Relaxed point defects in CuAlBe6Zn4Mg4Te16 (I-4)

Each is one defect in a periodic cell, named by the atoms that it adds and removes. Nearby atoms may have rearranged, and its site needn't be the most stable one. Unless it was free, the lattice is the bulk crystal's, which may come from another functional.

Li in place of one Be atom (Al2Be11Cu2LiMg8Te32Zn8, atomic moments summing to 0.7 μB), relaxed in HSE06:
64
Lattice="0 0 -12.0255 12.0489 0 0 0 -12.0489 0" pbc="T T T"
Zn 9.043 -9.051 -11.99
Be 6.056 -0.051 -11.831
Te 10.638 -7.367 -10.749
Te 1.394 -4.636 -10.74
Te 1.489 -10.644 -10.641
Te 4.676 -7.726 -10.478
Te 7.398 -4.4 -10.492
Te 4.651 -1.55 -10.533
Te 10.424 -1.333 -10.457
Te 7.507 -10.618 -10.415
Li 3.118 -12.039 -9.061
Mg 12.026 -9.039 -9.069
Be 6.126 -9.163 -8.953
Mg 9.038 -6.056 -8.971
Mg 3.041 -5.986 -8.989
Mg 12.013 -3.028 -9.012
Be 5.977 -2.915 -9.041
Be 8.912 -0.07 -9.025
Te 4.7 -4.368 -7.556
Te 7.453 -1.466 -7.621
Te 10.376 -10.715 -7.541
Te 4.649 -10.489 -7.549
Te 7.369 -7.636 -7.547
Te 1.543 -1.407 -7.449
Te 1.379 -7.431 -7.315
Te 10.667 -4.656 -7.271
Be 6.039 -12.004 -6.199
Zn 3.087 -8.983 -6.025
Zn 8.987 -8.983 -6.007
Cu 6.017 -6.003 -6.013
Zn 3.036 -3.043 -6.007
Zn 8.982 -3.043 -6.029
Al 12.005 -0.03 -5.961
Be 0.013 -6.041 -5.804
Te 7.443 -10.659 -4.692
Te 4.644 -1.365 -4.73
Te 1.331 -10.379 -4.471
Te 4.374 -7.328 -4.466
Te 7.687 -4.702 -4.462
Te 10.579 -7.462 -4.412
Te 1.489 -4.599 -4.41
Te 10.679 -1.69 -4.411
Mg 6.07 -3.026 -3.055
Mg 9.089 -11.992 -2.964
Mg 5.966 -9.018 -3.044
Be 11.994 -8.895 -3.01
Be 2.89 -6.092 -3.032
Be 9.18 -5.947 -3.023
Be 0.083 -3.16 -2.992
Mg 2.997 -0.029 -2.984
Te 1.425 -7.464 -1.631
Te 7.684 -7.369 -1.555
Te 4.372 -4.696 -1.57
Te 10.626 -4.544 -1.595
Te 10.727 -10.337 -1.52
Te 1.346 -1.662 -1.54
Te 4.66 -10.676 -1.278
Te 7.448 -1.38 -1.325
Be 0.011 -6.013 -0.194
Zn 2.938 -9.058 -0.092
Cu 11.956 -0.031 -0.08
Al 6.013 -6.042 -0.008
Zn 3.016 -2.994 -0.003
Zn 9.078 -2.974 -0.033
